Relaxed structures: Pm-3m SrHg(110) on P4/nmm BaHfN2(001)

3 cells of SrHg(110) on 4 of BaHfN2(001), with [1-10] along [110]; the film is strained by +4.4% and −1.6% in the plane and −0.3% along its normal. The learned potential PET-MAD placed the film on the substrate, for up to three pairs of terminations. DFT then relaxed up to 6 Å on each side of the interface, with the rest of the substrate held and the rest of the film rigid, and the same atoms of each slab alone.

The interface (24 Ba, 24 Hf, 15 Hg, 48 N and 15 Sr atoms), relaxed in r2SCAN+rVV10:
126
Lattice="4.1228 4.1228 0 -8.2456 8.2456 0 0 0 50.4" pbc="T T F"
Ba 0.004 2.057 6.781
Ba -4.119 6.18 6.781
Ba 0.004 6.18 6.781
Ba -4.119 10.303 6.781
N -2.068 4.116 7.129
N 2.055 4.116 7.129
N -6.191 8.239 7.129
N -2.068 8.239 7.129
Hf -2.062 4.12 9.093
Hf 2.061 4.12 9.093
Hf -6.185 8.243 9.093
Hf -2.062 8.243 9.093
N 0 4.122 9.814
N 4.123 4.122 9.814
N -2.06 6.182 9.816
N 2.063 6.182 9.816
N -4.123 8.244 9.814
N 0 8.244 9.814
N -6.183 10.305 9.816
N -2.06 10.305 9.816
Hf 0.001 2.061 10.525
Hf -4.122 6.184 10.525
Hf 0.001 6.183 10.525
Hf -4.122 10.306 10.525
N 0 2.061 12.504
N -4.123 6.184 12.504
N 0 6.184 12.504
N -4.123 10.307 12.504
Ba -2.061 4.123 12.721
Ba 2.061 4.123 12.721
Ba -6.184 8.246 12.721
Ba -2.061 8.246 12.721
Ba 0 2.061 15.253
Ba -4.123 6.184 15.253
Ba 0 6.184 15.253
Ba -4.123 10.307 15.253
N -2.061 4.123 15.471
N 2.061 4.123 15.471
N -6.184 8.246 15.471
N -2.061 8.246 15.471
Hf -2.061 4.123 17.451
Hf 2.061 4.123 17.451
Hf -6.184 8.246 17.451
Hf -2.061 8.246 17.451
N 0 0 18.165
N -2.061 2.061 18.165
N 2.061 2.061 18.165
N -4.123 4.123 18.165
N 0 4.123 18.165
N -6.184 6.184 18.165
N -2.061 6.184 18.165
N -4.123 8.246 18.165
Hf 0 2.061 18.88
Hf -4.123 6.184 18.88
Hf 0 6.184 18.88
Hf -4.123 10.307 18.88
N 0 2.061 20.86
N -4.123 6.184 20.86
N 0 6.184 20.86
N -4.123 10.307 20.86
Ba -2.061 4.123 21.077
Ba 2.061 4.123 21.077
Ba -6.184 8.246 21.077
Ba -2.061 8.246 21.077
Ba 0 2.061 23.609
Ba -4.123 6.184 23.609
Ba 0 6.184 23.609
Ba -4.123 10.307 23.609
N -2.061 4.123 23.826
N 2.061 4.123 23.826
N -6.184 8.246 23.826
N -2.061 8.246 23.826
Hf -2.059 4.124 25.795
Hf 2.062 4.128 25.805
Hf -6.182 8.246 25.799
Hf -2.055 8.245 25.805
N 0.002 0.02 26.514
N -2.05 2.071 26.534
N 2.046 2.066 26.505
N -4.112 4.133 26.533
N -0.003 4.118 26.527
N -6.163 6.185 26.515
N -2.064 6.18 26.526
N -4.116 8.229 26.505
Hf 0.003 6.186 27.232
Hf -4.122 10.306 27.185
Hf 0.006 2.067 27.264
Hf -4.115 6.188 27.264
N -4.098 10.331 29.109
N 0.004 6.188 29.179
N -0.022 2.114 29.27
Ba -2.064 4.117 29.26
N -4.067 6.159 29.27
Ba 2.119 4.074 29.47
Ba -6.237 8.188 29.461
Ba -2.106 8.299 29.471
Hg 0.054 6.231 31.887
Sr -0.418 2.589 32.021
Sr -3.586 5.758 32.025
Hg 3.124 3.328 32.609
Hg -2.843 9.294 32.613
Sr -6.028 8.391 33.1
Sr 1.418 4.918 34.921
Sr -1.253 7.59 34.925
Hg -1.971 4.201 35.056
Hg 0.571 1.639 35.249
Hg -4.534 6.744 35.249
Sr -3.988 10.43 35.445
Sr -0.575 2.849 37.977
Hg 2.861 3.536 37.977
Sr -3.323 5.598 37.977
Hg 0.112 6.285 37.977
Sr -6.072 8.346 37.977
Hg -2.636 9.034 37.977
Sr 1.489 4.91 40.729
Sr -1.259 7.658 40.729
Sr -4.008 10.407 40.729
Hg 0.796 1.473 40.788
Hg -1.953 4.221 40.788
Hg -4.701 6.97 40.788
Hg 2.86 3.535 43.443
Hg 0.111 6.283 43.443
Hg -2.637 9.032 43.443
Sr -0.573 2.848 43.526
Sr -3.322 5.597 43.526
Sr -6.07 8.345 43.526

The strained slab of Pm-3m SrHg(110) alone (15 Hg and 15 Sr atoms), relaxed in r2SCAN+rVV10:
30
Lattice="4.1228 4.1228 0 -8.2456 8.2456 0 0 0 25.6" pbc="T T F"
Sr -0.542 2.876 7.251
Hg 2.892 3.563 7.333
Sr -3.291 5.624 7.251
Hg 0.144 6.312 7.333
Sr -6.039 8.373 7.251
Hg -2.605 9.06 7.333
Hg 0.828 1.501 9.992
Hg -1.92 4.25 9.992
Sr 1.518 4.935 10.047
Hg -4.669 6.998 9.992
Sr -1.231 7.684 10.047
Sr -3.979 10.432 10.047
Sr -0.546 2.875 12.799
Hg 2.89 3.562 12.799
Sr -3.294 5.624 12.799
Hg 0.141 6.311 12.799
Sr -6.043 8.372 12.799
Hg -2.607 9.059 12.799
Hg 0.825 1.499 15.61
Hg -1.923 4.247 15.61
Sr 1.518 4.936 15.552
Hg -4.672 6.996 15.61
Sr -1.23 7.684 15.552
Sr -3.979 10.433 15.552
Sr -0.544 2.874 18.349
Hg 2.889 3.561 18.265
Sr -3.293 5.623 18.349
Hg 0.141 6.309 18.265
Sr -6.041 8.371 18.349
Hg -2.608 9.058 18.265
